Relaxed crystal structures

Si2NH7 (P21), relaxed in r2SCAN+D4:
{"group": "P2_1", "cell": {"a": 6.944, "b": 7.67, "c": 4.676, "beta": 116.53}, "sites": [["N", "2a", 0.2091, 0, -0.0526], ["Si", "2a", 0.054, 0.1724, -0.0377], ["Si", "2a", 0.457, -0.0628, 0.2436], ["H", "2a", 0.1669, -0.0552, -0.2691], ["H", "2a", -0.1582, 0.1139, -0.07], ["H", "2a", 0.1767, 0.2537, 0.2805], ["H", "2a", 0.0175, 0.3018, -0.2935], ["H", "2a", 0.6329, 0.0633, 0.2983], ["H", "2a", 0.442, -0.0784, 0.5498], ["H", "2a", 0.5154, -0.2328, 0.1555]]}

SiH3(NH2) (Cmc21), relaxed in r2SCAN+D4:
{"group": "Cmc2_1", "cell": {"a": 7.32, "b": 5.231, "c": 7.687}, "sites": [["N", "4a", 0, 0.2719, 0], ["Si", "4a", 0, 0.0781, 0.182], ["H", "8b", 0.1126, 0.3721, -0.0324], ["H", "4a", 0, -0.1947, 0.1289], ["H", "8b", 0.1675, 0.133, 0.2836]]}

Si(NH3)H3I (Pmn21), relaxed in r2SCAN+D4:
{"group": "Pmn2_1", "cell": {"a": 6.739, "b": 5.545, "c": 6.692}, "sites": [["N", "2a", 0, -0.1595, 0], ["Si", "2a", 0, 0.0322, 0.2279], ["I", "2a", 0, 0.342, 0.6501], ["H", "2a", 0, -0.0553, -0.1276], ["H", "4b", 0.1233, -0.2683, -0.0042], ["H", "2a", 0, -0.152, 0.3856], ["H", "4b", 0.1827, 0.1734, 0.2]]}

Si(NH3)H3I (R3m), relaxed in r2SCAN+D4:
{"group": "R3m", "cell": {"a": 6.047, "c": 17.168}, "sites": [["N", "3a", 0, 0, 0], ["Si", "3a", 0, 0, 0.1082], ["I", "3a", 0, 0, 0.3019], ["H", "9b", 0.0924, -0.0924, -0.021], ["H", "9b", -0.1374, 0.1374, 0.1255]]}

SiPH6I (Pmn21), relaxed in r2SCAN+D4:
{"group": "Pmn2_1", "cell": {"a": 7.965, "b": 6.496, "c": 6.346}, "sites": [["P", "2a", 0, -0.3736, 0], ["Si", "2a", 0, -0.0558, 0.2436], ["I", "2a", 0, 0.2773, 0.4887], ["H", "2a", 0, -0.3134, -0.2136], ["H", "4b", 0.1355, -0.5121, -0.0047], ["H", "2a", 0, -0.2019, 0.421], ["H", "4b", 0.1593, -0.0054, 0.1373]]}

SiPH6I (R3m), relaxed in r2SCAN+D4:
{"group": "R3m", "cell": {"a": 7.668, "c": 9.74}, "sites": [["P", "3a", 0, 0, 0], ["Si", "3a", 0, 0, 0.3218], ["I", "3a", 0, 0, 0.5795], ["H", "9b", -0.0912, 0.0912, -0.0751], ["H", "9b", -0.1074, 0.1074, 0.2845]]}

SiH2(NH2)I (C2/m), relaxed in r2SCAN+D4:
{"group": "C2/m", "cell": {"a": 15.916, "b": 6.912, "c": 5.473, "beta": 135.78}, "sites": [["Si", "4i", 0.0776, 0, -0.0426], ["N", "4i", 0.094, 0, 0.3198], ["I", "4i", 0.3258, 0, 0.3994], ["H", "8j", 0.14, 0.1198, 0.476], ["H", "8j", 0.0752, 0.1892, -0.1695]]}

SiPH6I (Cm), relaxed in r2SCAN+D4:
{"group": "Cm", "cell": {"a": 9.411, "b": 8.006, "c": 6.202, "beta": 139.6}, "sites": [["P", "2a", 0, 0, 0], ["Si", "2a", 0.2444, 0, -0.0476], ["I", "2a", 0.5269, 0, -0.0612], ["H", "2a", -0.2274, 0, -0.3017], ["H", "4b", 0.0156, 0.135, 0.1618], ["H", "2a", 0.4273, 0, 0.3185], ["H", "4b", 0.1401, 0.1586, -0.2314]]}

Si(NH3)H3I (Pmn21), relaxed in PBE+D3:
{"group": "Pmn2_1", "cell": {"a": 6.701, "b": 5.35, "c": 6.776}, "sites": [["N", "2a", 0, -0.15, 0], ["Si", "2a", 0, 0.0446, 0.2315], ["I", "2a", 0, 0.3472, 0.6386], ["H", "2a", 0, -0.0383, -0.1259], ["H", "4b", 0.1253, -0.263, -0.0051], ["H", "2a", 0, -0.1567, 0.381], ["H", "4b", 0.1855, 0.1902, 0.2015]]}

Si(NH3)H2I2 (Pmn21), relaxed in PBE+D3:
{"group": "Pmn2_1", "cell": {"a": 7.137, "b": 7.253, "c": 6.75}, "sites": [["N", "2a", 0, -0.127, 0], ["Si", "2a", 0, -0.0006, 0.2513], ["I", "2a", 0, -0.2869, 0.4484], ["I", "2a", 0, 0.2305, 0.6202], ["H", "4b", 0.1796, 0.0959, 0.2174], ["H", "2a", 0, -0.0336, -0.1175], ["H", "4b", 0.118, -0.2083, -0.0126]]}

Si(NH3)H2I2 (Pmn21), relaxed in r2SCAN+D4:
{"group": "Pmn2_1", "cell": {"a": 7.269, "b": 7.41, "c": 6.728}, "sites": [["N", "2a", 0, -0.133, 0], ["Si", "2a", 0, -0.0135, 0.2501], ["I", "2a", 0, -0.2887, 0.4511], ["I", "2a", 0, 0.2251, 0.6255], ["H", "4b", 0.1749, 0.082, 0.2227], ["H", "2a", 0, -0.0407, -0.1154], ["H", "4b", 0.1147, -0.212, -0.0146]]}

SiPH4I3 (P1), relaxed in r2SCAN+D4:
{"group": "P1", "cell": {"a": 5.983, "b": 5.998, "c": 5.924, "alpha": 86.49, "beta": 88.15, "gamma": 87.98}, "sites": [["Si", "1a", 0.448, 0.448, 0.45], ["I", "1a", 0.0034, 0.4966, 0.4684], ["I", "1a", 0.4792, 0.0051, 0.519], ["I", "1a", 0.4951, 0.4816, 0.0058], ["P", "1a", -0.0085, -0.023, -0.01], ["H", "1a", 0.1838, -0.0185, 0.1188], ["H", "1a", -0.1978, -0.0205, 0.1366], ["H", "1a", -0.0176, 0.1656, -0.163], ["H", "1a", -0.0026, -0.2167, -0.1317]]}

Si(NH3)H3I (P21/m), relaxed in PBE+D3:
{"group": "P2_1/m", "cell": {"a": 5.548, "b": 6.689, "c": 6.431, "beta": 87.08}, "sites": [["N", "2e", -0.1559, 0.25, -0.3925], ["Si", "2e", 0.0433, 0.25, -0.1634], ["I", "2e", 0.3532, 0.25, 0.2491], ["H", "2e", -0.0518, 0.25, -0.5316], ["H", "4f", -0.265, 0.3758, -0.3901], ["H", "2e", -0.1455, 0.25, 0.0069], ["H", "4f", 0.1823, 0.4365, -0.2012]]}

SiAsH6I (Cm), relaxed in r2SCAN+D4:
{"group": "Cm", "cell": {"a": 10.12, "b": 8.056, "c": 6.486, "beta": 139.89}, "sites": [["As", "2a", 0, 0, 0], ["Si", "2a", 0.2961, 0, -0.0801], ["I", "2a", 0.5392, 0, -0.0847], ["H", "2a", -0.2325, 0, -0.2794], ["H", "4b", 0.0094, 0.1358, 0.1722], ["H", "2a", 0.4259, 0, 0.2611], ["H", "4b", 0.1711, 0.1521, -0.2478]]}
